Relaxed crystal structures

N4S4F4 (P-421c), relaxed in r2SCAN+D4:
{"group": "P-42_1c", "cell": {"a": 9.101, "c": 4.191}, "sites": [["N", "8e", 0.117, 0.1289, 0.3315], ["S", "8e", 0.0255, 0.7877, 0.4185], ["F", "8e", 0.0202, 0.3297, 0.6967]]}

SOF2 (P21), relaxed in r2SCAN+D4:
{"group": "P2_1", "cell": {"a": 5.154, "b": 4.11, "c": 5.96, "beta": 80.1}, "sites": [["S", "2a", 0.2076, 0.157, 0.1921], ["O", "2a", 0.259, -0.0312, -0.0127], ["F", "2a", 0.3892, 1.0046, 0.3562], ["F", "2a", 0.9446, 0.0028, 0.3355]]}

SOF2 (P21), relaxed in r2SCAN+rVV10:
{"group": "P2_1", "cell": {"a": 5.115, "b": 4.023, "c": 5.888, "beta": 79.98}, "sites": [["S", "2a", 0.2075, 0.158, 0.1923], ["O", "2a", 0.2605, 0.9681, 0.9836], ["F", "2a", 0.3896, -0.0004, 0.3578], ["F", "2a", 0.942, -0.0022, 0.3357]]}

(S4)(AsF6)2 (P-1), relaxed in r2SCAN+D4:
{"group": "P-1", "cell": {"a": 7.985, "b": 7.237, "c": 7.252, "alpha": 87.6, "beta": 111.19, "gamma": 126.61}, "sites": [["S", "2i", 0.1673, -0.0125, -0.0116], ["S", "2i", 0.0127, 0.1243, 0.8419], ["As", "2i", 0.54, 0.2625, 0.7318], ["F", "2i", 0.2797, 0.2132, 0.6744], ["F", "2i", 0.7985, 0.3067, 0.7966], ["F", "2i", 0.6724, 0.5503, 0.7058], ["F", "2i", 0.4105, 0.9766, 0.7653], ["F", "2i", 0.6232, 0.36, -0.0126], ["F", "2i", 0.4548, 0.1671, 0.4787]]}

(SF2)(SOF2) (P1), relaxed in r2SCAN+D4:
{"group": "P1", "cell": {"a": 4.865, "b": 4.458, "c": 5.585, "alpha": 88.42, "beta": 93.72, "gamma": 77.85}, "sites": [["S", "1a", 0.2076, 0.16, 0.195], ["O", "1a", 0.2477, 0.9732, 0.9896], ["F", "1a", 0.3671, -0.0639, 0.4145], ["F", "1a", 0.902, 0.1353, 0.2785], ["S", "1a", 0.8386, 0.6451, 0.8382], ["F", "1a", 0.6266, 0.4274, 0.7667], ["F", "1a", 0.0591, 0.5367, 0.6422]]}

(SO2)(SOF2) (P1), relaxed in r2SCAN+D4:
{"group": "P1", "cell": {"a": 4.625, "b": 4.172, "c": 6.458, "alpha": 98.05, "beta": 82.52, "gamma": 90.31}, "sites": [["S", "1a", 0.2076, 0.157, 0.1921], ["O", "1a", 0.132, 0.9215, 1.0263], ["F", "1a", 0.5157, 0.038, 0.2416], ["F", "1a", 1.0384, 0.0525, 0.4065], ["S", "1a", 0.673, 0.6089, 0.7254], ["O", "1a", 0.6553, 0.3859, -0.1219], ["O", "1a", 0.4579, 0.5826, 0.5819]]}

SOF2 (Cmm2), relaxed in r2SCAN+D4:
{"group": "Cmm2", "cell": {"a": 6.072, "b": 6.191, "c": 6.785}, "sites": [["S", "2a", 0, 0, 0], ["S", "2b", 0, 0.5, 0.4138], ["O", "4e", 0, 0.2014, 0.0965], ["F", "4d", 0.1887, 0, 0.8486], ["F", "4e", 0, 0.3047, 0.5699]]}

(SO2)(SOF2) (P1), relaxed in r2SCAN+D4:
{"group": "P1", "cell": {"a": 4.988, "b": 5.092, "c": 4.806, "alpha": 89.25, "beta": 84.09, "gamma": 83.24}, "sites": [["S", "1a", 0, 0, 0], ["O", "1a", 0.2465, 0.0666, 0.0993], ["O", "1a", 0.9192, 0.7451, 0.0813], ["S", "1a", 0.4768, 0.49, 0.3878], ["F", "1a", 0.2012, 0.4393, 0.5719], ["F", "1a", 0.5227, 0.7272, 0.5875], ["O", "1a", 0.6724, 0.2752, 0.4511]]}

SClF (P21), relaxed in r2SCAN+D4:
{"group": "P2_1", "cell": {"a": 6.663, "b": 3.848, "c": 5.143, "beta": 107.68}, "sites": [["S", "2a", 0.1583, 0, 0.0208], ["F", "2a", 0.3549, 0.7334, 0.036], ["Cl", "2a", 0.2395, 0.1151, 0.4217]]}

(SO2)(SOF2) (P-1), relaxed in r2SCAN+D4:
{"group": "P-1", "cell": {"a": 4.925, "b": 4.45, "c": 11.019, "alpha": 91.29, "beta": 85.25, "gamma": 85.16}, "sites": [["S", "2i", 0.7163, 0.7259, 0.0988], ["O", "2i", -0.0067, 0.7848, 0.1178], ["O", "2i", 0.6379, 0.4301, 0.1293], ["S", "2i", 0.2185, 0.2108, 0.3285], ["F", "2i", 0.9254, 0.1137, 0.3785], ["F", "2i", 0.2777, 0.3501, 0.457], ["O", "2i", 0.3915, -0.0645, 0.3129]]}

(SO2)(SOF2) (P1), relaxed in r2SCAN+D4:
{"group": "P1", "cell": {"a": 6.61, "b": 4.532, "c": 4.418, "alpha": 84.29, "beta": 60.22, "gamma": 67.29}, "sites": [["S", "1a", 0, 0, 0], ["O", "1a", 0.1466, 0.1946, 0.9149], ["O", "1a", 0.7768, 0.1288, 0.97], ["O", "1a", -0.0077, 0.8052, 0.2827], ["S", "1a", 0.2929, 0.603, 0.5191], ["F", "1a", 0.4158, 0.8279, 0.2689], ["F", "1a", 0.4832, 0.4774, 0.662]]}
